Relaxed point defects in MgZnSi2As4 (I-4)

Each is one defect in a periodic cell, named by the atoms that it adds and removes. Nearby atoms may have rearranged, and its site needn't be the most stable one. Unless it was free, the lattice is the bulk crystal's, which may come from another functional.

One Zn vacancy (As32Mg8Si16Zn7, net moment 1.7 μB), relaxed in r2SCAN:
63
Lattice="-11.4837 0 0 0 -11.4837 0 17.2255 17.2255 10.8931" pbc="T T T"
Si -8.626 -8.635 0.047
Si -2.858 -8.59 0.047
Mg -0.019 -5.806 0.087
Mg 0.019 0.064 0.087
As -7.307 -7.213 1.401
As -4.179 -4.262 1.386
As 1.583 -4.259 1.388
As -7.305 -1.48 1.386
As -1.583 -1.483 1.388
As -4.177 1.471 1.401
As -1.551 -7.302 1.546
As 1.551 1.56 1.546
Si -2.876 -5.743 2.715
Si 2.87 -5.737 2.732
Zn -5.742 -2.871 2.723
Zn 0 -2.871 2.715
Si -2.87 -0.005 2.732
Si 2.876 0.001 2.715
Zn -5.742 2.871 2.732
As -1.311 1.32 3.901
As 1.311 4.422 3.901
As -1.4 -4.436 4.046
As 1.4 -1.306 4.046
As 4.351 -4.434 4.061
As -4.351 -1.308 4.061
As 4.354 1.288 4.059
As -4.354 4.454 4.059
Si -0.022 0.013 5.399
Mg -2.807 2.852 5.36
Mg 2.807 2.89 5.36
Si 0.022 5.729 5.399
Si 5.753 0.005 5.455
Si 5.731 5.737 5.455
Mg 2.873 8.622 5.464
Mg 8.611 8.604 5.464
As 1.292 1.391 6.814
As 7.071 1.41 6.827
As 4.412 4.332 6.827
As 10.192 4.351 6.814
As 1.296 7.124 6.842
As 10.188 10.101 6.842
As 7.025 7.127 6.858
As 4.458 10.099 6.858
Si 11.484 2.871 8.145
Si 5.742 2.871 8.17
Zn 2.879 5.748 8.177
Zn 8.619 5.733 8.163
Si 5.742 8.613 8.194
Si 11.484 8.613 8.17
Zn 2.865 11.492 8.163
Zn 8.604 11.478 8.177
As 7.203 4.201 9.513
As 12.97 4.154 9.482
As 4.262 7.321 9.525
As 9.995 7.317 9.497
As 7.222 9.904 9.525
As 12.972 9.908 9.497
As 4.281 13.025 9.513
As 9.998 13.071 9.482
Mg 11.493 5.74 10.876
Mg 11.475 11.485 10.876
Si 14.359 14.344 10.885
Si 8.608 14.365 10.885

Li in place of one Zn atom (As48LiMg12Si24Zn11, charge -1), relaxed in r2SCAN:
96
Lattice="-8.6127 -8.6127 -5.4465 8.6127 -8.6127 -5.4465 5.7418 -5.7418 10.8931" pbc="T T T"
Mg 0.013 -17.19 -10.835
As 1.618 -15.742 -9.462
Li -0.004 -14.351 -8.173
As 1.392 -12.73 -6.873
As 1.406 -18.523 -6.841
As -4.351 -12.765 -6.846
Mg -2.845 -14.373 -5.498
Mg 2.832 -14.334 -5.491
Si -5.741 -11.477 -5.451
Si 0.018 -11.468 -5.468
Mg 2.871 -20.093 -5.441
Si 5.74 -11.477 -5.44
Mg -2.876 -8.614 -5.444
Mg 2.873 -8.616 -5.436
As 1.284 -15.841 -4.072
As -1.288 -12.878 -4.08
As 4.434 -12.891 -4.066
As 4.444 -18.614 -4.039
As -4.427 -10.12 -4.045
As 1.276 -10.076 -4.044
As 7.021 -10.088 -4.041
As -1.304 -7.124 -4.046
As 4.44 -7.138 -4.047
Zn 2.855 -17.22 -2.724
Si -0.004 -14.358 -2.745
Si 5.73 -14.353 -2.716
Zn -2.851 -11.502 -2.734
Zn 2.849 -11.495 -2.746
Zn 8.613 -11.47 -2.723
Si -5.725 -8.626 -2.746
Si -0.004 -8.597 -2.715
Si 5.723 -8.622 -2.692
Zn -2.888 -5.738 -2.718
Zn 2.878 -5.737 -2.723
As 4.265 -21.372 -1.364
As 4.264 -15.66 -1.384
As -1.481 -15.645 -1.406
As 1.464 -13.061 -1.412
As 7.221 -13.057 -1.402
As -1.477 -9.905 -1.393
As 4.226 -9.933 -1.406
As 7.219 -7.356 -1.428
As -4.27 -7.325 -1.392
As 1.47 -7.304 -1.388
As -1.481 -4.166 -1.39
Si 2.853 -20.061 0.019
Mg -0.004 -17.218 -0.003
Si 2.855 -14.351 -0.006
Si 8.611 -14.351 0.002
Si -2.871 -14.349 -0.001
Mg 0.001 -11.484 0.002
Mg 5.735 -11.481 -0.012
Si -2.876 -8.611 0.005
Si 2.864 -8.613 -0.003
Si 8.582 -8.622 -0.018
Mg -0.009 -5.739 0.015
Mg 5.711 -17.251 0.055
As 4.115 -18.701 1.433
As 1.537 -15.707 1.401
As 7.327 -15.746 1.395
As 4.162 -12.96 1.383
As 9.907 -12.96 1.4
As -1.592 -12.945 1.403
As 1.573 -10 1.403
As 7.314 -10.02 1.394
As -1.582 -7.224 1.41
As 4.168 -7.208 1.377
As 1.575 -4.255 1.395
Si 2.845 -17.202 2.696
Zn 5.736 -14.36 2.716
Zn -0.023 -14.329 2.74
Zn 11.505 -14.327 2.737
Si 2.877 -11.482 2.721
Si 8.598 -11.49 2.727
Zn -0.01 -8.62 2.744
Zn 5.741 -8.608 2.703
Si 2.872 -5.738 2.717
Si 8.629 -17.2 2.755
Si -2.876 -11.469 2.75
As 4.331 -15.921 4.042
As 1.405 -12.766 4.05
As 4.352 -10.18 4.044
As 10.067 -10.192 4.041
As 4.347 -4.443 4.049
As 10.12 -15.9 4.051
As 7.129 -12.79 4.057
As -1.396 -10.185 4.082
As 1.399 -7.032 4.051
Si 5.739 -11.48 5.447
Si 0.007 -11.503 5.467
Mg 2.871 -8.612 5.453
As 1.293 -10.075 6.848
As 7.032 -10.085 6.845
As 4.448 -7.127 6.846
Si 5.741 -8.606 8.182
As 7.199 -7.299 9.516

Bi in place of one Si atom (As24BiMg6Si11Zn6, charge -1), relaxed in r2SCAN:
48
Lattice="2.8709 -8.6127 -5.4465 2.8709 8.6127 -5.4465 8.6127 -2.8709 5.4465" pbc="T T T"
Si 8.616 -0.045 -8.16
Zn 5.769 -2.902 -8.148
Zn 5.664 2.872 -8.066
As 7.205 -1.43 -6.864
As 4.381 -4.459 -6.801
As 4.364 1.219 -6.769
Si 5.847 -0.104 -5.504
Mg 2.888 -2.857 -5.434
Mg 2.889 8.597 -5.433
Si 5.643 -5.827 -5.345
Mg 8.627 -2.856 -5.284
As 4.169 4.558 -4.364
As 7.322 1.182 -4.309
As 4.478 -1.368 -4.058
As 6.985 -4.385 -4.013
As 12.857 -4.358 -3.961
As 10.265 -1.383 -3.977
As 4.345 -7.153 -3.908
Zn 2.831 0.045 -2.816
Bi 5.709 2.852 -2.766
Zn 8.64 -5.745 -2.749
Si 5.706 -2.878 -2.712
Si 11.528 -2.899 -2.71
Zn 8.618 -0.066 -2.739
As 7.289 -7.358 -1.452
As 1.438 -1.494 -1.537
As 9.911 1.628 -1.49
As 10.063 -9.89 -1.401
As 10.006 -4.164 -1.393
As 4.205 -4.124 -1.367
As 7.201 -1.568 -1.396
As 7.403 4.385 -1.169
As 4.026 1.321 -1.123
Mg 11.402 0.022 -0.198
Mg 5.804 -5.726 -0.142
Si 2.775 -2.766 -0.084
Si 8.645 -8.623 0
Si 8.615 -2.847 -0.014
Si 8.696 2.93 0.047
Mg 5.748 -0.051 0.114
As 7.299 -4.247 1.341
As 9.913 -1.401 1.335
As 9.916 -7.211 1.405
As 4.13 -1.543 1.418
As 7.362 1.508 1.38
Si 8.571 -5.733 2.675
Zn 5.796 -2.852 2.742
Si 8.641 0.044 2.724

Bi in place of one Si atom (As48BiMg12Si23Zn12, charge +1), relaxed in r2SCAN:
96
Lattice="-8.6127 -8.6127 -5.4465 8.6127 -8.6127 -5.4465 5.7418 -5.7418 10.8931" pbc="T T T"
As 1.555 -15.748 -9.505
Zn -0.005 -14.348 -8.189
As 1.399 -18.594 -6.901
As -4.375 -12.76 -6.885
As 1.361 -12.755 -6.867
Mg 2.926 -14.306 -5.564
Si 5.725 -11.485 -5.45
Si -0.02 -11.42 -5.508
Mg 2.862 -8.625 -5.419
Mg 8.602 -8.625 -5.447
As 1.5 -16.004 -4.263
As -1.51 -12.724 -4.258
As 4.458 -18.659 -4.054
As 4.44 -12.89 -4.062
As -4.472 -10.082 -4.07
As 7.03 -10.107 -4.061
As 1.28 -10.116 -4.043
As -1.306 -7.156 -4.05
As 4.445 -7.139 -4.048
Zn 8.598 -11.538 -2.769
Zn 2.916 -17.296 -2.7
Bi -0.001 -14.363 -2.729
Si 5.735 -14.364 -2.726
Zn -2.928 -11.424 -2.701
Zn 2.938 -11.442 -2.747
Si -5.767 -8.62 -2.745
Si -0.007 -8.627 -2.723
Si 5.758 -8.611 -2.738
Zn -2.868 -5.75 -2.73
Zn 2.846 -5.768 -2.725
As 4.254 -21.399 -1.386
As 4.248 -15.644 -1.402
As 7.211 -13.071 -1.405
As -1.478 -9.918 -1.384
As 4.291 -9.887 -1.396
As -4.253 -7.358 -1.43
As 1.468 -7.342 -1.391
As 7.253 -7.338 -1.42
As -1.494 -4.183 -1.379
As 1.636 -12.859 -1.199
Si 8.623 -8.695 -0.067
Mg 5.675 -5.803 -0.117
Mg 5.734 -17.228 -0.015
Si 8.611 -14.351 -0.004
Mg 5.76 -11.474 -0.01
Si -2.88 -8.629 0.006
Si 2.87 -8.623 0.002
Mg -0.013 -5.767 -0.004
Si 2.86 -2.878 -0.009
Si 2.935 -14.346 0.058
Mg -0.06 -11.438 0.113
As 4.163 -18.7 1.388
As 7.316 -15.753 1.374
As 1.587 -15.719 1.408
As -1.603 -13.007 1.421
As 9.896 -12.953 1.393
As 4.215 -12.938 1.425
As 1.591 -9.991 1.429
As 7.32 -9.997 1.403
As -1.59 -7.23 1.395
As 4.161 -7.221 1.386
As 1.581 -4.295 1.368
Si 2.875 -17.217 2.708
Si 8.606 -17.223 2.711
Zn -0.01 -14.368 2.744
Zn 5.799 -14.333 2.718
Si -2.87 -11.504 2.741
Si 2.858 -11.507 2.737
Si 8.611 -11.48 2.727
Zn 5.658 -8.673 2.697
Zn -0.008 -8.602 2.733
Si 2.868 -5.749 2.722
Zn 11.436 -14.337 2.753
As 4.341 -15.875 3.995
As -1.394 -10.193 4.047
As 4.358 -4.465 4.043
As 10.062 -15.937 4.06
As 1.375 -12.789 4.057
As 7.155 -12.769 4.075
As 4.312 -10.217 4.065
As 10.088 -10.194 4.061
As 1.393 -7.035 4.052
As 6.962 -7.253 4.251
Mg 2.86 -14.357 5.441
Mg 2.876 -2.895 5.439
Si -0.013 -11.488 5.45
Si 5.723 -11.5 5.453
Si 11.481 -11.488 5.454
Mg 2.847 -8.625 5.452
Si 5.662 -5.766 5.513
Mg 8.657 -8.684 5.554
As 1.284 -10.104 6.847
As 6.996 -10.119 6.871
As 4.375 -7.152 6.897
Si 5.711 -8.624 8.189
As 7.202 -7.333 9.495

Bi in place of one Si atom (As48BiMg12Si23Zn12, atomic moments summing to 0.5 μB), relaxed in r2SCAN:
96
Lattice="-8.6127 -8.6127 -5.4465 8.6127 -8.6127 -5.4465 5.7418 -5.7418 10.8931" pbc="T T T"
As 1.548 -15.741 -9.497
Zn -0.01 -14.341 -8.173
As 1.4 -18.617 -6.926
As -4.385 -12.755 -6.904
As 1.354 -12.749 -6.848
Mg 2.919 -14.33 -5.564
Si -0.054 -11.407 -5.509
Si 5.716 -11.492 -5.447
Mg 2.856 -8.62 -5.398
Mg 8.604 -8.624 -5.443
As 1.533 -16.036 -4.281
As -1.534 -12.689 -4.276
As 4.435 -12.898 -4.063
As -4.476 -10.083 -4.066
As 7.023 -10.107 -4.064
As -1.304 -7.165 -4.057
As 4.469 -18.659 -4.042
As 1.276 -10.122 -4.044
As 4.454 -7.133 -4.045
Zn 8.598 -11.545 -2.788
Zn 2.918 -17.289 -2.709
Bi -0.009 -14.369 -2.728
Si 5.735 -14.365 -2.723
Zn -2.92 -11.424 -2.709
Zn 2.942 -11.444 -2.738
Si -5.768 -8.621 -2.749
Si -0.002 -8.634 -2.726
Si 5.77 -8.598 -2.728
Zn -2.863 -5.761 -2.745
Zn 2.841 -5.773 -2.726
As 4.258 -21.388 -1.376
As 4.247 -15.633 -1.395
As 7.216 -13.068 -1.406
As -1.463 -9.928 -1.38
As 4.298 -9.877 -1.403
As -4.239 -7.363 -1.44
As 1.47 -7.351 -1.389
As 7.267 -7.342 -1.401
As -1.503 -4.188 -1.377
As 1.664 -12.827 -1.19
Si 8.662 -8.706 -0.066
Mg 5.687 -5.773 -0.123
Si 2.869 -20.086 0.011
Mg 5.735 -17.219 -0.016
Si 8.626 -14.339 0.001
Mg 5.763 -11.463 -0.011
Si -2.871 -8.639 0.003
Si 2.877 -8.623 0.009
Mg -0.014 -5.774 -0.01
Si 2.861 -2.877 -0.015
Si 2.945 -14.3 0.054
Mg -0.032 -11.447 0.118
As 4.166 -18.69 1.393
As 1.599 -15.703 1.387
As 7.326 -15.745 1.372
As -1.608 -13.018 1.403
As 4.236 -12.926 1.44
As 9.912 -12.948 1.411
As 1.597 -9.983 1.45
As 7.327 -9.992 1.399
As -1.589 -7.234 1.398
As 4.174 -7.214 1.377
As 1.586 -4.304 1.355
Si 2.87 -17.201 2.701
Si 8.595 -17.227 2.719
Zn -0.013 -14.372 2.725
Zn 5.807 -14.318 2.711
Si -2.857 -11.513 2.735
Si 2.861 -11.512 2.746
Si 8.617 -11.467 2.731
Zn 5.657 -8.672 2.707
Zn -0.004 -8.6 2.742
Si 2.878 -5.748 2.719
Zn 11.427 -14.341 2.8
As 4.347 -15.853 3.968
As 4.36 -4.465 4.046
As 10.041 -15.942 4.08
As 1.367 -12.797 4.054
As 7.167 -12.764 4.078
As -1.392 -10.196 4.053
As 4.311 -10.222 4.067
As 10.088 -10.177 4.07
As 1.398 -7.03 4.054
As 6.918 -7.287 4.281
Mg 2.858 -14.368 5.436
Mg 2.883 -2.888 5.439
Si -0.01 -11.493 5.455
Si 5.727 -11.501 5.453
Mg 2.859 -8.618 5.457
Si 5.642 -5.799 5.516
Mg 8.637 -8.668 5.559
As 1.284 -10.097 6.846
As 6.994 -10.125 6.881
As 4.349 -7.143 6.937
Si 5.704 -8.627 8.195
As 7.2 -7.331 9.492

In in place of one Si atom (As24InMg6Si11Zn6, charge +1), relaxed in r2SCAN:
48
Lattice="2.8709 -8.6127 -5.4465 2.8709 8.6127 -5.4465 8.6127 -2.8709 5.4465" pbc="T T T"
Mg 5.747 0.007 -10.856
Zn 5.799 -2.92 -8.156
Si 8.6 -0.023 -8.136
Zn 5.689 2.893 -8.119
As 4.399 -4.447 -6.811
As 7.18 -1.385 -6.835
As 4.376 1.266 -6.812
Si 5.793 -0.06 -5.478
Mg 2.883 -2.86 -5.431
Mg 8.63 -2.899 -5.362
Si 11.497 0.005 -5.422
Si 5.688 -5.794 -5.348
As 4.305 4.429 -4.278
As 7.181 1.315 -4.238
As 4.458 -1.362 -4.059
As 7.02 -4.373 -4.016
As 12.851 -4.348 -3.959
As 10.241 -1.416 -4.022
As 4.384 -7.141 -3.948
Zn 2.839 0.012 -2.766
Zn 8.577 -0.043 -2.758
Zn 8.628 -5.73 -2.715
Si 5.723 -2.854 -2.732
Si 11.516 -2.887 -2.675
In 5.75 2.879 -2.682
As 1.425 -1.502 -1.472
As 9.894 1.634 -1.467
As 10.041 -9.883 -1.378
As 7.273 -7.349 -1.423
As 10.007 -4.163 -1.381
As 4.218 -4.114 -1.418
As 7.202 -1.549 -1.405
As 4.102 1.477 -1.295
As 7.41 4.3 -1.308
Mg 5.766 -5.702 -0.127
Si 2.82 -2.797 -0.054
Mg 11.409 -0.017 -0.133
Si 8.607 -2.846 -0.007
Mg 5.729 -0.005 0.045
Si 8.669 2.919 0.102
As 7.283 -4.239 1.341
As 9.902 -7.198 1.416
As 4.139 -1.487 1.409
As 9.895 -1.423 1.368
As 7.333 1.493 1.401
Si 8.572 -5.711 2.703
Zn 5.818 -2.809 2.728
Si 8.634 0.035 2.762

In in place of one Si atom (As24InMg6Si11Zn6, charge +3), relaxed in r2SCAN:
48
Lattice="2.8709 -8.6127 -5.4465 2.8709 8.6127 -5.4465 8.6127 -2.8709 5.4465" pbc="T T T"
Zn 5.784 -2.894 -8.18
Si 8.579 0.028 -8.139
Zn 5.678 2.92 -8.133
As 7.183 -1.394 -6.864
As 4.409 -4.429 -6.849
As 4.4 1.254 -6.835
Si 5.779 -0.073 -5.477
Si 5.673 -5.758 -5.351
Mg 2.887 -2.883 -5.436
Mg 8.606 -2.893 -5.354
Si 11.483 0.015 -5.425
As 7.19 1.24 -4.192
As 4.307 4.42 -4.244
As 4.35 -7.129 -3.971
As 7.017 -4.385 -3.999
As 12.869 -4.329 -3.993
As 4.45 -1.394 -4.042
As 10.245 -1.437 -4.031
Zn 2.83 -0.019 -2.776
Zn 8.619 -5.719 -2.69
Si 5.726 -2.863 -2.711
Si 11.522 -2.899 -2.679
Zn 8.614 -0.087 -2.74
In 5.766 2.85 -2.661
Si 11.443 2.877 -2.738
As 1.412 -1.523 -1.462
As 9.899 1.614 -1.464
As 10.022 -9.85 -1.419
As 7.231 -7.32 -1.389
As 10.021 -4.18 -1.379
As 4.21 -4.134 -1.403
As 7.227 -1.586 -1.392
As 4.052 1.419 -1.259
As 7.404 4.33 -1.333
Mg 5.735 -5.676 -0.052
Mg 11.437 -0.023 -0.135
Mg 11.471 -11.44 -0.013
Si 8.633 -2.869 0.009
Si 2.825 -2.798 -0.041
Mg 5.825 0.016 0.03
Si 8.681 2.937 0.083
As 9.894 -7.205 1.409
As 7.291 -4.238 1.37
As 4.133 -1.428 1.376
As 9.912 -1.433 1.374
As 7.331 1.54 1.411
Zn 5.815 -2.767 2.691
Si 8.643 0.05 2.74

In in place of one Si atom (As24InMg6Si11Zn6, charge +2, atomic moments summing to 0.6 μB), relaxed in r2SCAN:
48
Lattice="2.8709 -8.6127 -5.4465 2.8709 8.6127 -5.4465 8.6127 -2.8709 5.4465" pbc="T T T"
Zn 5.701 -2.927 -8.294
As 7.136 -1.345 -7.118
As 4.295 1.382 -7.092
As 4.366 -4.412 -6.871
Si 5.752 -5.692 -5.462
Mg 2.883 -2.863 -5.47
Mg 8.508 -2.78 -5.481
Mg 2.893 2.803 -5.44
Mg 8.665 2.848 -5.398
Si 5.766 5.718 -5.431
In 5.741 0.027 -5.347
As 4.471 -7.122 -4.125
As 7.045 -4.312 -4.057
As 12.759 -4.333 -4.087
As 10.109 -1.351 -4.096
As 4.477 4.288 -4.082
As 4.318 -1.529 -3.862
As 7.156 1.519 -3.847
Si 5.782 -8.605 -2.811
Zn 2.902 -5.7 -2.843
Si 11.415 -2.868 -2.788
Zn 8.601 -5.728 -2.733
Si 11.49 2.866 -2.684
Si 5.731 -2.931 -2.634
Zn 2.859 0.025 -2.635
Zn 8.659 -0.019 -2.625
Si 5.777 2.951 -2.626
As 10.004 -9.889 -1.4
As 7.209 -7.305 -1.434
As 4.241 -4.264 -1.361
As 9.989 -4.162 -1.406
As 1.484 -1.596 -1.35
As 7.241 -1.615 -1.364
As 4.28 1.613 -1.379
As 10.009 1.585 -1.342
As 7.242 4.265 -1.334
Mg 11.466 -11.46 -0.007
Si 8.583 -8.605 -0.021
Mg 5.773 0.027 -0.034
Si 8.582 2.894 0.024
Si 8.641 -2.882 0.056
As 9.871 -7.178 1.349
As 4.236 -1.5 1.346
As 7.33 -4.263 1.427
As 9.927 -1.481 1.443
As 7.304 1.487 1.4
Zn 5.76 -2.846 2.73
Si 8.609 0.026 2.73

In in place of one Si atom (As48InMg12Si23Zn12, charge -1), relaxed in r2SCAN:
96
Lattice="-8.6127 -8.6127 -5.4465 8.6127 -8.6127 -5.4465 5.7418 -5.7418 10.8931" pbc="T T T"
As 1.555 -15.74 -9.493
Zn -0.007 -14.343 -8.154
As 1.383 -18.59 -6.903
As -4.378 -12.765 -6.893
As 1.367 -12.761 -6.828
Mg 2.884 -14.376 -5.5
Si -0.062 -11.444 -5.471
Mg -2.881 -8.63 -5.452
Si 5.714 -11.498 -5.439
Mg 2.859 -8.624 -5.398
Mg 8.599 -8.623 -5.433
As 1.426 -15.964 -4.171
As -1.433 -12.764 -4.17
As -4.481 -10.09 -4.068
As 7.016 -10.108 -4.051
As -1.3 -7.159 -4.052
As 4.468 -18.658 -4.043
As 4.421 -12.888 -4.049
As 1.27 -10.109 -4.048
As 4.455 -7.137 -4.034
Zn 8.604 -11.53 -2.769
Zn 2.895 -17.263 -2.745
In -0.007 -14.364 -2.718
Si 5.721 -14.365 -2.716
Zn -2.898 -11.465 -2.738
Zn 2.89 -11.46 -2.701
Si -5.764 -8.628 -2.74
Si -0.01 -8.641 -2.714
Si 5.767 -8.6 -2.705
Zn -2.867 -5.757 -2.733
Zn 2.843 -5.768 -2.72
As 4.253 -21.39 -1.373
As 4.25 -15.649 -1.387
As 7.207 -13.063 -1.402
As -1.478 -9.937 -1.378
As 4.283 -9.888 -1.4
As -4.25 -7.352 -1.433
As 1.464 -7.343 -1.39
As 7.256 -7.333 -1.383
As -1.497 -4.186 -1.375
As 1.59 -12.929 -1.273
Mg 5.722 -5.732 -0.064
Mg 5.727 -17.226 -0.002
Si 2.916 -14.295 0.027
Si 8.613 -14.342 0.003
Mg 5.745 -11.472 0.004
Si 8.666 -8.67 -0.023
Si -2.875 -8.634 0.001
Si 2.87 -8.62 0.01
Mg -0.014 -5.772 0
Si 2.853 -2.886 -0.013
Mg 0.008 -11.477 0.07
As 4.156 -18.699 1.406
As 1.587 -15.718 1.372
As 7.317 -15.743 1.387
As -1.6 -13.006 1.389
As 9.899 -12.954 1.413
As 4.209 -12.942 1.441
As 1.585 -9.983 1.446
As 7.318 -9.998 1.399
As -1.594 -7.232 1.405
As 4.176 -7.221 1.383
As 1.579 -4.306 1.372
Si 2.862 -17.195 2.708
Si 8.59 -17.23 2.731
Zn -0.015 -14.373 2.711
Zn 5.781 -14.322 2.73
Si -2.862 -11.519 2.726
Si 8.611 -11.464 2.737
Zn -0.01 -8.601 2.746
Zn 5.7 -8.635 2.74
Si 2.885 -5.748 2.727
Zn 11.438 -14.349 2.779
Si 2.864 -11.499 2.75
As 4.356 -15.877 3.991
As 10.049 -15.941 4.077
As 1.372 -12.802 4.053
As 7.168 -12.773 4.08
As -1.404 -10.203 4.056
As 4.324 -10.215 4.069
As 10.087 -10.17 4.066
As 1.396 -7.031 4.061
As 4.351 -4.459 4.061
As 7.005 -7.179 4.182
Mg 2.871 -2.883 5.442
Si -0.006 -11.492 5.452
Si 5.733 -11.5 5.454
Si 11.47 -11.472 5.458
Mg 2.863 -8.621 5.46
Mg 8.59 -8.637 5.508
Si 5.682 -5.808 5.481
As 1.281 -10.097 6.853
As 7 -10.124 6.881
As 4.374 -7.135 6.916
Si 5.709 -8.623 8.191
As 7.198 -7.323 9.498

In in place of one Si atom (As48InMg12Si23Zn12, atomic moments summing to 0.6 μB), relaxed in r2SCAN:
96
Lattice="-8.6127 -8.6127 -5.4465 8.6127 -8.6127 -5.4465 5.7418 -5.7418 10.8931" pbc="T T T"
As 1.552 -15.746 -9.492
Zn -0.008 -14.345 -8.163
As 1.39 -18.595 -6.901
As -4.368 -12.765 -6.882
As 1.362 -12.764 -6.833
Mg 2.885 -14.365 -5.505
Si -0.053 -11.434 -5.48
Mg -2.885 -8.625 -5.455
Si 5.721 -11.492 -5.438
Mg 2.863 -8.622 -5.408
Mg 8.605 -8.625 -5.445
As 1.428 -15.973 -4.176
As -1.448 -12.749 -4.182
As 4.465 -18.662 -4.052
As 4.434 -12.902 -4.06
As -4.477 -10.088 -4.064
As 7.032 -10.107 -4.056
As -1.306 -7.156 -4.051
As 1.285 -10.113 -4.049
As 4.458 -7.131 -4.046
Zn 8.606 -11.536 -2.764
Zn 2.908 -17.272 -2.745
In -0.009 -14.372 -2.722
Si 5.735 -14.367 -2.719
Zn -2.903 -11.454 -2.736
Zn 2.924 -11.461 -2.715
Si -5.768 -8.626 -2.736
Si -0.006 -8.636 -2.729
Si 5.768 -8.601 -2.723
Zn -2.873 -5.751 -2.733
Zn 2.852 -5.765 -2.73
As 4.259 -21.392 -1.382
As 4.255 -15.653 -1.398
As 7.217 -13.072 -1.4
As -1.472 -9.927 -1.386
As 4.296 -9.885 -1.401
As -4.251 -7.352 -1.427
As 1.467 -7.34 -1.398
As 7.257 -7.336 -1.391
As -1.498 -4.182 -1.381
As 1.606 -12.917 -1.286
Mg 5.72 -5.765 -0.06
Si 2.87 -20.084 0.002
Mg 5.737 -17.23 -0.01
Si 8.618 -14.352 0.005
Si 2.919 -14.309 0.017
Mg 5.752 -11.479 -0.007
Si 8.657 -8.681 -0.031
Si -2.874 -8.635 0.002
Si 2.872 -8.627 -0.002
Mg -0.016 -5.77 -0.008
Si 2.857 -2.882 -0.011
Mg -0.01 -11.484 0.056
As 4.161 -18.695 1.398
As 7.319 -15.754 1.384
As 1.583 -15.721 1.368
As -1.596 -13.01 1.394
As 9.904 -12.956 1.406
As 4.212 -12.943 1.428
As 1.582 -9.995 1.428
As 7.317 -10.006 1.395
As -1.588 -7.234 1.397
As 4.174 -7.228 1.386
As 1.577 -4.301 1.363
Si 2.869 -17.201 2.703
Si 8.596 -17.232 2.729
Zn -0.005 -14.374 2.714
Zn 5.791 -14.329 2.716
Si -2.859 -11.515 2.725
Si 2.861 -11.507 2.736
Si 8.61 -11.475 2.726
Zn 5.689 -8.668 2.733
Zn -0.008 -8.605 2.736
Si 2.875 -5.752 2.717
Zn 11.437 -14.342 2.778
As 4.347 -15.869 3.99
As -1.395 -10.201 4.047
As 4.35 -4.461 4.042
As 10.058 -15.944 4.075
As 1.369 -12.795 4.051
As 7.163 -12.774 4.076
As 4.316 -10.22 4.07
As 10.088 -10.179 4.053
As 1.396 -7.036 4.053
As 6.97 -7.181 4.168
Si 5.73 -11.505 5.45
Mg 2.872 -2.889 5.437
Si -0.013 -11.493 5.454
Mg 2.855 -8.623 5.458
Mg 8.61 -8.633 5.481
Si 5.669 -5.796 5.488
As 1.28 -10.102 6.85
As 7.006 -10.106 6.86
As 4.364 -7.14 6.909
Si 5.706 -8.621 8.184
As 7.204 -7.328 9.486

Rh in place of one Si atom (As24Mg6RhSi11Zn6, charge -1), loosely relaxed in r2SCAN:
48
Lattice="2.8709 -8.6127 -5.4465 2.8709 8.6127 -5.4465 8.6127 -2.8709 5.4465" pbc="T T T"
Zn 5.849 -2.885 -8.175
Zn 5.716 2.869 -8.102
As 4.375 -4.411 -6.873
As 7.178 -1.287 -6.815
As 4.338 1.264 -6.804
Si 5.689 -5.813 -5.485
Mg 8.655 -2.962 -5.534
Mg 2.866 -8.595 -5.436
Si 5.742 -0.023 -5.397
Mg 2.929 2.88 -5.378
Mg 8.555 2.867 -5.371
Si 5.766 5.748 -5.396
As 7.021 -4.387 -4.118
As 4.408 -1.439 -4.055
As 10.183 -1.431 -4.087
As 4.401 -7.126 -4.004
As 12.835 -4.359 -4.019
As 6.954 1.42 -3.985
As 4.567 4.293 -3.99
Zn 8.6 -5.748 -2.769
Si 5.729 -2.914 -2.765
Zn 8.578 -0.023 -2.769
Si 5.75 -8.586 -2.713
Si 11.495 -2.886 -2.723
Zn 2.725 -0.144 -2.72
Si 11.448 2.832 -2.706
Rh 5.754 2.854 -2.473
As 4.065 1.472 -1.534
As 7.423 4.263 -1.53
As 10.079 -9.813 -1.38
As 7.216 -7.272 -1.372
As 4.265 -4.162 -1.375
As 9.99 -4.178 -1.42
As 7.204 -1.611 -1.433
As 9.997 1.509 -1.387
As 1.405 -1.646 -1.342
Mg 5.732 0.079 -0.142
Si 8.605 -8.595 0
Mg 11.454 -5.768 -0.024
Si 8.599 -2.881 -0.031
Si 8.671 2.929 -0.035
As 7.318 1.517 1.314
As 9.9 -7.231 1.422
As 7.318 -4.25 1.409
As 9.891 -1.486 1.384
As 4.211 -1.39 1.374
Zn 5.863 -2.71 2.725
Si 8.63 0.067 2.673

Rh in place of one Si atom (As24Mg6RhSi11Zn6, charge +1), relaxed in r2SCAN:
48
Lattice="2.8709 -8.6127 -5.4465 2.8709 8.6127 -5.4465 8.6127 -2.8709 5.4465" pbc="T T T"
Mg 5.747 0.005 -10.878
Zn 5.704 -2.872 -8.156
Zn 5.722 2.869 -8.153
As 7.146 -1.318 -6.866
As 4.357 -4.445 -6.823
As 4.347 1.28 -6.834
Mg 8.588 -2.906 -5.465
Si 5.741 -0.032 -5.46
Si 5.732 -5.722 -5.397
Mg 2.866 -2.876 -5.419
Si 11.474 0.003 -5.429
Mg 2.875 2.847 -5.424
Mg 8.602 2.901 -5.421
As 12.774 -4.346 -4.056
As 10.187 -1.436 -4.075
As 4.473 4.388 -4.052
As 4.434 -7.133 -4.031
As 7.051 -4.351 -4.015
As 4.455 -1.397 -4.034
As 7.046 1.342 -4.04
Rh 5.732 2.854 -2.761
Si 5.74 -8.601 -2.718
Zn 8.604 -5.749 -2.684
Si 5.758 -2.866 -2.707
Si 11.473 -2.888 -2.702
Zn 2.883 -0.006 -2.734
Zn 8.66 -0.045 -2.718
As 10.002 -9.905 -1.363
As 7.205 -7.315 -1.36
As 4.26 -4.162 -1.4
As 10.003 -4.176 -1.369
As 1.473 -1.553 -1.397
As 7.242 -1.574 -1.382
As 4.257 1.61 -1.389
As 10.01 1.57 -1.392
As 7.226 4.117 -1.434
Si 8.625 -2.869 0.022
Si 2.893 -2.834 -0.025
Mg 5.785 0.016 -0.008
Si 8.621 2.841 0.031
As 9.898 -7.223 1.418
As 7.315 -4.251 1.414
As 9.906 -1.467 1.428
As 4.179 -1.445 1.393
As 7.312 1.484 1.433
Si 8.61 -5.736 2.728
Zn 5.753 -2.83 2.714
Si 8.608 -0.002 2.75
